Relaxed structures from a DFT study of these cases:
- the reaction O-[C3H9Si]* + HfCl4 → O-HfCl3* + [C3H9Si]Cl at a full inhibitor layer of (dimethylamino)trimethylsilane (bound by SiMe3(NMe2) + H* → SiC3H9* + C2H7N; 3.4 per nm²) on amorphous TiO2 with 4.1 OH per nm²
- the reaction O-H* + HfCl4 → O-HfCl3* + HCl at a full inhibitor layer of (dimethylamino)trimethylsilane (bound by SiMe3(NMe2) + H* → SiC3H9* + C2H7N; 3.4 per nm²), less one molecule per cell, on amorphous TiO2 with 4.1 OH per nm²
- HfCl4 adsorbed on a full inhibitor layer of (dimethylamino)trimethylsilane (bound by SiMe3(NMe2) + H* → SiC3H9* + C2H7N; 3.4 per nm²), less one molecule per cell, on amorphous TiO2 with 4.1 OH per nm²
- the reaction O-[C3H9Si]* + HfCl4 → O-HfCl3* + [C3H9Si]Cl at a full inhibitor layer of (dimethylamino)trimethylsilane (bound by SiMe3(NMe2) + H* → SiC3H9* + C2H7N; 3.4 per nm²), less one molecule per cell, on amorphous TiO2 with 4.1 OH per nm²
- HfCl4 adsorbed on a full inhibitor layer of (dimethylamino)trimethylsilane (bound by SiMe3(NMe2) + H* → SiC3H9* + C2H7N; 3.4 per nm²) on amorphous TiO2 with 4.1 OH per nm²

They can include metastable forms and reference structures, such as a clean host or a free molecule. Learned potentials proposed many of the starting structures, and made any amorphous part.

A slab (C12H38O75Si4Ti36), relaxed in r2SCAN+rVV10 with the first 47 atoms held:
165
Lattice="13 0 0 -6.5 11.2583 0 0 0 30" pbc="T T F"
O 7.145 3.862 6
O -3.152 5.491 6.403
O 4.19 3.112 6.476
O 3.922 0.177 6.751
Ti 8.773 4.061 6.781
O -2.293 8.465 6.923
O 9.6 2.466 7.042
Ti 5.65 3.967 7.07
Ti -2.344 6.75 7.475
Ti 3.905 1.723 7.724
O 5.365 5.664 7.66
Ti -2.189 10.043 7.885
O -0.652 6.258 7.987
Ti 9.406 1.253 8.396
O 8.118 4.448 8.43
O 4.618 8.38 8.356
O 4.009 11.092 8.418
O 5.609 2.754 8.466
O 7.615 0.843 8.588
O 2.293 1.978 8.579
O -0.467 9.516 8.633
O -3.709 9.711 8.83
Ti 5.281 6.845 9.042
O 4.681 0.531 9.054
O -3.212 6.684 9.059
O 7.301 7.459 9.077
O 1.489 4.777 9.332
O 6.505 10.214 9.357
Ti 4.756 9.804 9.48
Ti 6.247 1.338 9.596
Ti 8.244 5.801 9.605
Ti 0.101 5.889 9.558
Ti -5.105 9.102 9.731
O 9.809 2.031 9.945
O 3.756 6.204 9.909
Ti 1.299 1.832 10.098
Ti 0.307 9.35 10.187
O 2.165 9.78 10.227
O -0.526 1.768 10.281
O 6.402 5.481 10.282
O 0.693 7.411 10.531
Ti 2.87 4.807 10.566
O -1.097 5.112 10.661
O 4.293 3.589 10.766
O 5.373 8.192 10.752
O -0.17 11.157 10.923
O 1.778 0.325 10.963
O 6.78 2.581 11.077
Ti 10.978 1.406 11.202
O 8.902 5.042 11.151
O -1.376 8.967 11.248
O 1.811 3.074 11.343
O 4.436 10.677 11.289
Ti 5.803 4.252 11.447
O -4.348 8.801 11.431
Ti -2.455 4.944 11.835
Ti 2.687 10.107 11.956
O 8.877 0.708 12.072
O 10.749 3.063 12.103
O 1.918 5.513 12.087
Ti 1.483 7.286 12.307
Ti 5.067 7.48 12.335
Ti -2.77 8.586 12.332
O 4.628 5.58 12.415
O 3.112 8.077 12.362
O 0.934 9.36 12.436
O -2.435 6.756 12.544
Ti 7.57 1.818 12.631
Ti 2.136 0.025 12.704
Ti -0.699 10.485 12.652
O -2.665 10.666 12.718
O 6.808 6.959 12.918
O 11.83 1.168 13.118
Ti 1.784 3.323 13.198
O 6.234 3.914 13.348
O 6.412 0.706 13.508
O -5.667 10.275 13.509
O 2.052 1.578 13.597
O 5.385 8.854 13.558
O 8.493 2.81 13.81
O -2.27 4.725 13.794
Ti -1.545 2.972 13.9
O 0.18 3.628 13.939
O 0.516 6.934 13.921
O -1.25 9.119 13.898
O 3.442 10.424 13.946
Ti 5.372 10.75 13.889
H 0.231 6.013 14.035
Ti 7.308 8.318 13.962
O -3.808 8.145 14.062
O 3.185 3.961 14.181
Ti 4.715 4.859 14.191
Ti -2.981 6.41 14.426
Ti 7.578 3.979 14.938
O 4.434 6.481 14.946
O 8.474 5.524 15.004
Ti -0.491 8.322 15.297
O 1.263 9.002 15.42
O 10.834 2.442 15.499
O -1.666 6.821 15.527
H 4.351 1.537 15.621
Ti 2.743 9.954 15.597
O 5.74 11.043 15.594
O 6.804 8.01 15.678
H -4.029 11.03 15.726
O 5.766 4.221 15.774
H 0.907 2.331 16.165
Ti 5.133 7.573 16.233
H 5.918 1.165 16.348
O 8.113 3.074 16.425
O 9 0.248 16.507
C 4.941 1.615 16.539
O 3.958 8.91 16.462
H -4.521 9.507 16.494
H 2.672 3.895 16.606
C -4.533 10.591 16.59
Ti 9.52 1.979 16.682
O -1.063 9.17 16.786
Si 0.282 0.063 16.885
C 0.5 1.895 17.08
Si 5.076 3.387 17.086
H 4.442 1.004 17.296
H -0.425 2.413 17.324
C 3.382 4.105 17.404
H -3.922 10.845 17.461
H 3.424 5.184 17.552
H -2.55 5.343 17.82
O 5.317 6.756 17.846
H 1.219 2.079 17.883
H 1.128 7.456 18.128
O 10.141 2.29 18.339
H 2.986 3.663 18.324
H -0.392 6.558 18.265
H 8.79 5.107 18.372
Si -0.788 9.009 18.407
H 6.041 9.489 18.4
C 6 10.581 18.405
H 1.175 10.532 18.507
H 4.957 10.888 18.509
H 6.987 2.957 18.612
C 6.092 3.576 18.633
H 4.78 6.933 18.622
C 9.834 5.114 18.696
C 0.167 7.416 18.651
H 6.387 4.617 18.776
H -3.122 8.269 18.779
H 6.185 0.14 18.861
C 0.215 10.456 19.021
H -0.233 3.918 19.189
C -2.428 8.937 19.293
H -2.892 9.925 19.347
H 6.544 10.924 19.29
H -3.041 5.936 19.407
H 5.485 3.276 19.492
Si 10.331 3.494 19.469
H 0.378 7.226 19.707
C -0.878 3.553 19.989
H 0.41 10.36 20.093
H -0.52 2.564 20.286
H -2.304 8.576 20.318
H 8.209 3.025 20.665
H -0.759 4.222 20.846
C 9.265 3.073 20.937
H 9.548 2.105 21.356
H 9.373 3.823 21.725

A slab (C12H38O75Si4Ti36), relaxed in r2SCAN+rVV10 with the first 47 atoms held:
165
Lattice="13 0 0 -6.5 11.2583 0 0 0 30" pbc="T T F"
O 7.145 3.862 6
O -3.152 5.491 6.403
O 4.19 3.112 6.476
O 3.922 0.177 6.751
Ti 8.773 4.061 6.781
O -2.293 8.465 6.923
O 9.6 2.466 7.042
Ti 5.65 3.967 7.07
Ti -2.344 6.75 7.475
Ti 3.905 1.723 7.724
O 5.365 5.664 7.66
Ti -2.189 10.043 7.885
O -0.652 6.258 7.987
Ti 9.406 1.253 8.396
O 8.118 4.448 8.43
O 4.618 8.38 8.356
O 4.009 11.092 8.418
O 5.609 2.754 8.466
O 7.615 0.843 8.588
O 2.293 1.978 8.579
O -0.467 9.516 8.633
O -3.709 9.711 8.83
Ti 5.281 6.845 9.042
O 4.681 0.531 9.054
O -3.212 6.684 9.059
O 7.301 7.459 9.077
O 1.489 4.777 9.332
O 6.505 10.214 9.357
Ti 4.756 9.804 9.48
Ti 6.247 1.338 9.596
Ti 8.244 5.801 9.605
Ti 0.101 5.889 9.558
Ti -5.105 9.102 9.731
O 9.809 2.031 9.945
O 3.756 6.204 9.909
Ti 1.299 1.832 10.098
Ti 0.307 9.35 10.187
O 2.165 9.78 10.227
O -0.526 1.768 10.281
O 6.402 5.481 10.282
O 0.693 7.411 10.531
Ti 2.87 4.807 10.566
O -1.097 5.112 10.661
O 4.293 3.589 10.766
O 5.373 8.192 10.752
O -0.17 11.157 10.923
O 1.778 0.325 10.963
O 6.783 2.579 11.075
O 8.895 5.034 11.15
Ti 10.977 1.407 11.201
O -1.376 8.966 11.243
O 1.81 3.078 11.341
O 4.433 10.676 11.294
Ti 5.806 4.249 11.444
O -4.348 8.805 11.433
Ti -2.46 4.937 11.828
Ti 2.683 10.116 11.955
O 8.866 0.712 12.069
O 10.749 3.059 12.098
O 1.921 5.511 12.092
Ti 1.489 7.288 12.306
Ti 5.069 7.48 12.338
Ti -2.765 8.588 12.329
O 4.642 5.576 12.418
O 3.113 8.078 12.361
O 0.933 9.36 12.438
O -2.439 6.756 12.533
Ti 7.564 1.826 12.64
Ti 2.139 0.033 12.702
Ti -0.697 10.486 12.653
O -2.662 10.675 12.708
O 6.816 6.976 12.913
O 11.818 1.171 13.122
Ti 1.784 3.342 13.196
O 6.251 3.902 13.343
O 6.406 0.71 13.511
O -5.678 10.283 13.49
O 2.049 1.595 13.581
O 5.377 8.856 13.568
O 8.508 2.789 13.833
O -2.295 4.713 13.781
Ti -1.547 2.97 13.904
O 0.174 3.635 13.934
O 0.536 6.949 13.934
O -1.26 9.114 13.89
Ti 5.358 10.753 13.894
Ti 7.316 8.339 13.951
O 3.429 10.435 13.954
H 0.248 6.03 14.053
O -3.806 8.148 14.064
O 3.19 3.972 14.185
Ti 4.732 4.851 14.194
Ti -2.982 6.404 14.407
Ti 7.603 3.976 14.941
O 4.473 6.485 14.928
O 8.465 5.538 15.003
Ti -0.504 8.316 15.296
O 1.201 9.067 15.447
O 10.861 2.46 15.522
O -1.645 6.773 15.485
H 2.486 0.268 15.627
Ti 2.711 9.989 15.607
O 5.759 11.07 15.589
O 6.818 8.063 15.682
H 4.725 1.373 15.837
O 5.792 4.206 15.768
H -4.301 9.819 16.021
Ti 5.141 7.618 16.199
H 0.681 2.475 16.317
O 3.929 8.939 16.435
C -4.424 10.842 16.373
O 8.993 0.298 16.504
O 8.154 3.125 16.457
H 6.276 1.208 16.662
Ti 9.548 2.008 16.711
H 2.773 3.637 16.658
Si 0.344 0.086 16.842
C 5.258 1.589 16.768
O -1.204 9.028 16.804
Si 5.207 3.408 17.149
C 0.411 1.906 17.21
H -3.798 10.949 17.265
C 3.457 3.968 17.438
H 3.398 5.054 17.526
H 4.774 1.014 17.561
H -0.524 2.305 17.598
H -3.429 6.851 17.601
O 5.312 6.775 17.791
H -4.135 8.452 17.837
H 1.191 2.073 17.957
H 6.127 6.353 18.083
H -0.483 6.314 18.158
C -3.399 7.746 18.227
H 6.304 9.319 18.208
H 7.154 4.394 18.338
Si -1.681 8.479 18.29
C 6.238 10.402 18.33
O 10.155 2.243 18.383
H 3.112 3.546 18.388
C 6.247 3.867 18.637
H 5.199 10.651 18.559
C -0.46 7.173 18.835
H 0.561 7.566 18.848
H 6.575 2.967 19.163
H -3.711 7.457 19.235
H -6.148 10.665 19.196
H -2.426 10.653 19.239
H 5.68 4.483 19.339
H -0.683 10.438 19.429
H -2.651 5.042 19.526
C -1.646 9.924 19.472
H -0.687 6.807 19.84
Si 10.286 2.622 19.987
H -0.282 3.101 20.009
H 8.728 4.559 20.037
C 9.793 4.404 20.218
H -0.586 1.386 20.301
C -0.942 2.395 20.517
H -1.805 9.589 20.5
H 8.13 1.577 20.614
H 9.461 0.431 20.784
C 9.168 1.472 20.937
H 10.014 4.742 21.234
H -0.847 2.563 21.593
H 9.205 1.677 22.009

A slab (C12H38O75Si4Ti36), relaxed in r2SCAN+rVV10 with the first 47 atoms held:
165
Lattice="13 0 0 -6.5 11.2583 0 0 0 30" pbc="T T F"
O 7.145 3.862 6
O -3.152 5.491 6.403
O 4.19 3.112 6.476
O 3.922 0.177 6.751
Ti 8.773 4.061 6.781
O -2.293 8.465 6.923
O 9.6 2.466 7.042
Ti 5.65 3.967 7.07
Ti -2.344 6.75 7.475
Ti 3.905 1.723 7.724
O 5.365 5.664 7.66
Ti -2.189 10.043 7.885
O -0.652 6.258 7.987
Ti 9.406 1.253 8.396
O 8.118 4.448 8.43
O 4.618 8.38 8.356
O 4.009 11.092 8.418
O 5.609 2.754 8.466
O 7.615 0.843 8.588
O 2.293 1.978 8.579
O -0.467 9.516 8.633
O -3.709 9.711 8.83
Ti 5.281 6.845 9.042
O 4.681 0.531 9.054
O -3.212 6.684 9.059
O 7.301 7.459 9.077
O 1.489 4.777 9.332
O 6.505 10.214 9.357
Ti 4.756 9.804 9.48
Ti 6.247 1.338 9.596
Ti 8.244 5.801 9.605
Ti 0.101 5.889 9.558
Ti -5.105 9.102 9.731
O 9.809 2.031 9.945
O 3.756 6.204 9.909
Ti 1.299 1.832 10.098
Ti 0.307 9.35 10.187
O 2.165 9.78 10.227
O -0.526 1.768 10.281
O 6.402 5.481 10.282
O 0.693 7.411 10.531
Ti 2.87 4.807 10.566
O -1.097 5.112 10.661
O 4.293 3.589 10.766
O 5.373 8.192 10.752
O -0.17 11.157 10.923
O 1.778 0.325 10.963
O 6.782 2.58 11.076
O 8.894 5.035 11.15
Ti 10.978 1.407 11.2
O -1.376 8.967 11.246
O 1.81 3.08 11.338
O 4.433 10.677 11.293
Ti 5.806 4.25 11.445
O -4.349 8.8 11.433
Ti -2.46 4.938 11.827
Ti 2.683 10.115 11.956
O 8.866 0.711 12.069
O 10.749 3.06 12.096
O 1.92 5.508 12.095
Ti 1.489 7.289 12.306
Ti 5.07 7.48 12.338
Ti -2.768 8.589 12.33
O 4.641 5.577 12.419
O 3.113 8.077 12.362
O 0.934 9.357 12.437
O -2.438 6.756 12.533
Ti 7.564 1.823 12.639
Ti 2.139 0.041 12.704
Ti -0.699 10.485 12.653
O -2.664 10.673 12.712
O 6.817 6.977 12.913
O 11.819 1.172 13.121
Ti 1.784 3.356 13.192
O 6.249 3.905 13.344
O 6.405 0.709 13.51
O -5.675 10.288 13.49
O 2.05 1.605 13.575
O 5.379 8.859 13.564
O 8.507 2.79 13.829
O -2.299 4.713 13.78
Ti -1.547 2.973 13.902
O 0.174 3.641 13.931
O 0.542 6.95 13.937
Ti 7.317 8.342 13.947
O -1.257 9.117 13.896
Ti 5.358 10.755 13.893
O 3.43 10.435 13.955
H 0.252 6.031 14.057
O -3.805 8.151 14.064
O 3.188 3.978 14.19
Ti 4.732 4.853 14.197
Ti -2.982 6.405 14.407
Ti 7.604 3.977 14.94
O 4.48 6.488 14.931
O 8.465 5.54 15.004
Ti -0.499 8.314 15.298
O 10.862 2.462 15.519
O -1.641 6.77 15.481
O 1.203 9.072 15.452
H 2.494 0.285 15.624
Ti 2.714 9.992 15.612
O 5.761 11.073 15.587
O 6.819 8.069 15.679
O 5.795 4.205 15.77
H 4.708 1.371 15.86
H -4.296 9.832 15.996
Ti 5.146 7.62 16.203
H 0.695 2.477 16.292
O 3.933 8.941 16.437
C -4.418 10.851 16.361
O 9 0.301 16.508
O 8.158 3.125 16.454
H 6.278 1.21 16.65
Ti 9.554 2.013 16.715
H 2.785 3.663 16.674
Si 0.352 0.095 16.834
C 5.262 1.59 16.778
O -1.2 9.01 16.814
C 0.421 1.917 17.189
Si 5.219 3.409 17.156
H -3.791 10.944 17.254
C 3.473 3.975 17.459
H 4.797 1.015 17.583
H -0.512 2.324 17.572
H 3.422 5.06 17.566
H -3.404 6.746 17.61
H -4.137 8.35 17.671
O 5.324 6.779 17.795
H 1.201 2.09 17.937
H 6.138 6.355 18.086
H -0.486 6.296 18.169
C -3.422 7.688 18.163
H 6.326 9.334 18.212
H 7.158 4.431 18.333
Si -1.716 8.444 18.281
C 6.25 10.417 18.328
O 10.164 2.257 18.384
H 3.127 3.54 18.401
C 6.274 3.866 18.635
H 5.209 10.658 18.554
C -0.496 7.148 18.855
H 0.518 7.553 18.908
H 6.644 2.966 19.132
H -3.8 7.476 19.169
H -2.512 10.604 19.222
H -6.14 10.69 19.194
H 5.703 4.447 19.363
C -1.733 9.881 19.472
H -0.774 10.404 19.462
H -2.791 5.044 19.563
H -0.754 6.768 19.847
H -0.278 3.242 19.944
Si 10.323 2.618 19.99
H -0.469 1.509 20.228
H 8.652 4.454 20.152
C 9.733 4.363 20.273
C -0.879 2.493 20.464
H -1.919 9.537 20.493
H 8.255 1.428 20.655
H 9.661 0.369 20.781
C 9.306 1.388 20.952
H 9.988 4.702 21.28
H -0.762 2.657 21.539
H 9.355 1.584 22.026

A slab (C12Cl4H38HfO75Si4Ti36), relaxed in r2SCAN+rVV10 with the first 47 atoms held:
170
Lattice="13 0 0 -6.5 11.2583 0 0 0 30" pbc="T T F"
O 7.145 3.862 6
O -3.152 5.491 6.403
O 4.19 3.112 6.476
O 3.922 0.177 6.751
Ti 8.773 4.061 6.781
O -2.293 8.465 6.923
O 9.6 2.466 7.042
Ti 5.65 3.967 7.07
Ti -2.344 6.75 7.475
Ti 3.905 1.723 7.724
O 5.365 5.664 7.66
Ti -2.189 10.043 7.885
O -0.652 6.258 7.987
Ti 9.406 1.253 8.396
O 8.118 4.448 8.43
O 4.618 8.38 8.356
O 4.009 11.092 8.418
O 5.609 2.754 8.466
O 7.615 0.843 8.588
O 2.293 1.978 8.579
O -0.467 9.516 8.633
O -3.709 9.711 8.83
Ti 5.281 6.845 9.042
O 4.681 0.531 9.054
O -3.212 6.684 9.059
O 7.301 7.459 9.077
O 1.489 4.777 9.332
O 6.505 10.214 9.357
Ti 4.756 9.804 9.48
Ti 6.247 1.338 9.596
Ti 8.244 5.801 9.605
Ti 0.101 5.889 9.558
Ti -5.105 9.102 9.731
O 9.809 2.031 9.945
O 3.756 6.204 9.909
Ti 1.299 1.832 10.098
Ti 0.307 9.35 10.187
O 2.165 9.78 10.227
O -0.526 1.768 10.281
O 6.402 5.481 10.282
O 0.693 7.411 10.531
Ti 2.87 4.807 10.566
O -1.097 5.112 10.661
O 4.293 3.589 10.766
O 5.373 8.192 10.752
O -0.17 11.157 10.923
O 1.778 0.325 10.963
O 6.802 2.577 11.056
O 8.895 5.021 11.143
Ti 10.972 1.415 11.21
O -1.364 8.968 11.248
O 1.808 3.079 11.337
O 4.446 10.67 11.311
Ti 5.824 4.229 11.415
O -4.33 8.879 11.442
Ti -2.459 4.934 11.827
Ti 2.678 10.137 11.942
O 8.867 0.736 12.052
O 10.758 3.057 12.104
O 1.948 5.53 12.091
Ti 1.506 7.299 12.294
Ti -2.741 8.598 12.341
O 4.687 5.585 12.413
Ti 5.059 7.473 12.35
O 3.133 8.107 12.359
O 0.938 9.361 12.426
O -2.462 6.759 12.513
Ti 7.566 1.846 12.652
Ti -0.676 10.464 12.684
O -2.655 10.683 12.718
Ti -4.382 11.199 12.67
O 6.834 7.05 12.854
O 11.803 1.16 13.163
Ti 1.783 3.265 13.19
O 6.293 3.869 13.294
O -5.777 10.215 13.438
O 6.417 0.717 13.502
O 1.978 1.508 13.539
O -2.287 4.72 13.777
O 5.281 8.737 13.826
O 8.53 2.751 13.883
Ti -1.531 2.981 13.923
O 0.195 3.625 13.939
O 0.546 7.029 13.906
O -1.288 9.092 13.903
O 3.405 10.476 13.922
Ti 5.337 10.729 13.904
Ti 7.335 8.324 13.986
O 3.249 3.856 14.108
H 0.381 6.1 14.131
O -3.804 8.174 14.067
Ti 4.768 4.755 14.162
Ti -2.978 6.416 14.389
O 8.429 5.584 14.913
O 4.463 6.39 14.899
Ti 7.644 3.986 14.953
O 1.009 9.467 15.307
Ti -0.51 8.334 15.376
H 2.399 0.389 15.51
O -1.671 6.796 15.48
Ti 2.578 10.188 15.545
O 10.932 2.535 15.569
O 5.7 10.976 15.62
O 5.816 4.114 15.714
O 6.852 7.983 15.723
H 4.973 1.182 15.848
H -4.262 9.907 15.836
Ti 5.071 7.743 15.905
C -4.433 10.904 16.238
H 0.563 2.477 16.401
O 3.554 8.839 16.371
O 9.013 0.462 16.489
O 8.252 3.292 16.512
H 6.549 1.18 16.646
H 2.869 3.026 16.556
Si 0.346 0.04 16.832
C 5.504 1.473 16.76
Ti 9.616 2.145 16.786
Cl 1.24 6.693 16.836
O -1.192 8.986 16.901
H 3.216 4.689 17.01
Si 5.267 3.283 17.106
H -3.767 11.002 17.1
C 3.45 3.648 17.236
C 0.35 1.841 17.263
H -4.222 8.335 17.344
H 5.091 0.877 17.577
H -3.415 6.785 17.567
O 4.823 7.078 17.603
H -0.578 2.181 17.717
H 1.149 1.995 17.994
C -3.569 7.772 18.011
Hf 3.025 7.652 18.134
H 6.467 9.208 18.129
H 3.105 3.462 18.256
H 6.781 4.797 18.331
Si -1.941 8.609 18.347
C 6.35 10.279 18.3
O 10.191 2.329 18.461
C 6.191 3.917 18.59
H 5.316 10.48 18.592
H -0.685 6.517 18.903
H -2.835 10.905 18.904
H 6.884 3.166 18.974
H -4.108 7.622 18.951
H 5.914 6.961 19.197
Cl 2.573 9.674 19.24
H -6.013 10.527 19.155
C -2.154 10.175 19.344
H 5.503 4.198 19.39
H -2.82 5.23 19.421
C -0.881 7.477 19.38
H -1.188 10.66 19.502
H 0.077 7.933 19.639
H -0.268 3.521 19.876
Cl 2.798 6.161 19.938
Si 10.346 2.847 20.041
H 8.611 4.63 19.963
C 9.685 4.581 20.148
H -0.414 1.822 20.348
H -1.406 7.281 20.32
H -2.552 9.912 20.328
Cl 6.435 7.144 20.372
C -0.845 2.817 20.482
H 8.34 1.609 20.805
H 9.807 0.671 21.091
C 9.385 1.677 21.12
H 9.868 5.001 21.141
H -0.712 3.099 21.529
H 9.396 2.017 22.159

A slab (C12Cl3H37HfO75Si4Ti36), relaxed in r2SCAN+rVV10 with the first 47 atoms held:
168
Lattice="13 0 0 -6.5 11.2583 0 0 0 30" pbc="T T F"
O 7.145 3.862 6
O -3.152 5.491 6.403
O 4.19 3.112 6.476
O 3.922 0.177 6.751
Ti 8.773 4.061 6.781
O -2.293 8.465 6.923
O 9.6 2.466 7.042
Ti 5.65 3.967 7.07
Ti -2.344 6.75 7.475
Ti 3.905 1.723 7.724
O 5.365 5.664 7.66
Ti -2.189 10.043 7.885
O -0.652 6.258 7.987
Ti 9.406 1.253 8.396
O 8.118 4.448 8.43
O 4.618 8.38 8.356
O 4.009 11.092 8.418
O 5.609 2.754 8.466
O 7.615 0.843 8.588
O 2.293 1.978 8.579
O -0.467 9.516 8.633
O -3.709 9.711 8.83
Ti 5.281 6.845 9.042
O 4.681 0.531 9.054
O -3.212 6.684 9.059
O 7.301 7.459 9.077
O 1.489 4.777 9.332
O 6.505 10.214 9.357
Ti 4.756 9.804 9.48
Ti 6.247 1.338 9.596
Ti 8.244 5.801 9.605
Ti 0.101 5.889 9.558
Ti -5.105 9.102 9.731
O 9.809 2.031 9.945
O 3.756 6.204 9.909
Ti 1.299 1.832 10.098
Ti 0.307 9.35 10.187
O 2.165 9.78 10.227
O -0.526 1.768 10.281
O 6.402 5.481 10.282
O 0.693 7.411 10.531
Ti 2.87 4.807 10.566
O -1.097 5.112 10.661
O 4.293 3.589 10.766
O 5.373 8.192 10.752
O -0.17 11.157 10.923
O 1.778 0.325 10.963
O 6.8 2.575 11.062
O 8.897 5.024 11.145
Ti 10.973 1.419 11.21
O -1.365 8.97 11.248
O 1.807 3.082 11.333
O 4.442 10.678 11.305
Ti 5.823 4.229 11.416
O -4.335 8.856 11.438
Ti -2.457 4.936 11.829
Ti 2.679 10.142 11.94
O 8.859 0.737 12.058
O 10.757 3.058 12.111
O 1.943 5.524 12.097
Ti 1.503 7.301 12.298
Ti 5.057 7.473 12.349
Ti -2.748 8.599 12.335
O 4.683 5.58 12.396
O 3.129 8.105 12.358
O 0.937 9.359 12.425
O -2.452 6.759 12.515
Ti 7.56 1.849 12.662
Ti -0.677 10.463 12.682
O -2.657 10.681 12.713
Ti -4.373 11.233 12.68
O 6.83 7.044 12.853
O 11.816 1.167 13.164
Ti 1.785 3.303 13.185
O 6.285 3.873 13.302
O -5.757 10.239 13.442
O 6.409 0.717 13.507
O 1.996 1.544 13.538
O -2.284 4.722 13.783
O 5.298 8.767 13.792
O 8.52 2.756 13.897
Ti -1.525 2.986 13.927
O 0.196 3.641 13.942
O 0.552 7.025 13.918
O -1.285 9.094 13.907
O 3.418 10.484 13.917
Ti 5.352 10.741 13.913
Ti 7.344 8.334 13.964
O 3.244 3.883 14.119
H 0.372 6.096 14.133
O -3.795 8.179 14.061
Ti 4.764 4.781 14.157
Ti -2.971 6.42 14.389
O 4.448 6.441 14.83
O 8.431 5.596 14.902
Ti 7.635 4.008 14.954
O 1.018 9.448 15.292
Ti -0.51 8.337 15.375
H 2.383 0.432 15.514
O -1.669 6.799 15.489
Ti 2.575 10.193 15.527
O 10.947 2.531 15.576
O 5.713 10.974 15.636
O 5.811 4.179 15.728
O 6.86 7.999 15.694
H -4.23 9.94 15.811
H 5.101 1.269 15.95
Ti 5.071 7.764 15.875
C -4.417 10.926 16.233
O 8.961 0.479 16.441
O 3.576 8.877 16.373
O 8.257 3.322 16.513
H 0.487 2.468 16.568
H 2.87 3.013 16.589
Ti 9.596 2.141 16.756
H 6.579 1.285 16.915
C 5.531 1.589 16.905
H 3.137 4.719 16.916
Cl 1.261 6.724 16.891
O -1.185 9 16.904
Si -6.141 11.256 16.858
H -3.741 11.026 17.086
Si 5.247 3.409 17.15
C 3.414 3.71 17.227
H -4.146 8.232 17.282
C 0.315 1.773 17.392
O 4.825 7.062 17.532
H 5.019 1.026 17.688
H -3.347 6.723 17.72
H -0.618 2.048 17.88
C -3.529 7.752 18.043
H 1.124 1.912 18.117
Hf 3.084 7.677 18.138
H 6.559 9.101 18.091
H 3.063 3.587 18.254
C 6.412 10.163 18.291
Si -1.918 8.638 18.358
O 10.115 2.246 18.456
H 7.163 3.968 18.614
C 6.091 4.157 18.621
H 5.924 5.236 18.635
H 5.377 10.329 18.601
H -2.873 10.919 18.898
H -0.612 6.591 18.963
H -4.116 7.704 18.965
H -5.949 10.422 19.141
Cl 2.704 9.721 19.253
C -2.165 10.214 19.333
C -0.831 7.557 19.418
H 5.664 3.746 19.539
H -1.21 10.73 19.466
H 0.118 8.042 19.662
H -2.071 4.858 19.76
H 9.165 4.869 19.836
Cl 2.95 6.248 20.005
Si 10.051 2.573 20.087
H 7.613 2.169 20.227
C 10.065 4.425 20.269
H -2.535 9.952 20.328
H -0.525 2.215 20.448
H -1.349 7.371 20.364
H 11.566 0.718 20.689
H 8.516 0.752 20.773
C 8.49 1.842 20.79
C 11.555 1.797 20.861
H 10.112 4.722 21.32
H 8.354 2.161 21.827
H 11.568 1.963 21.94
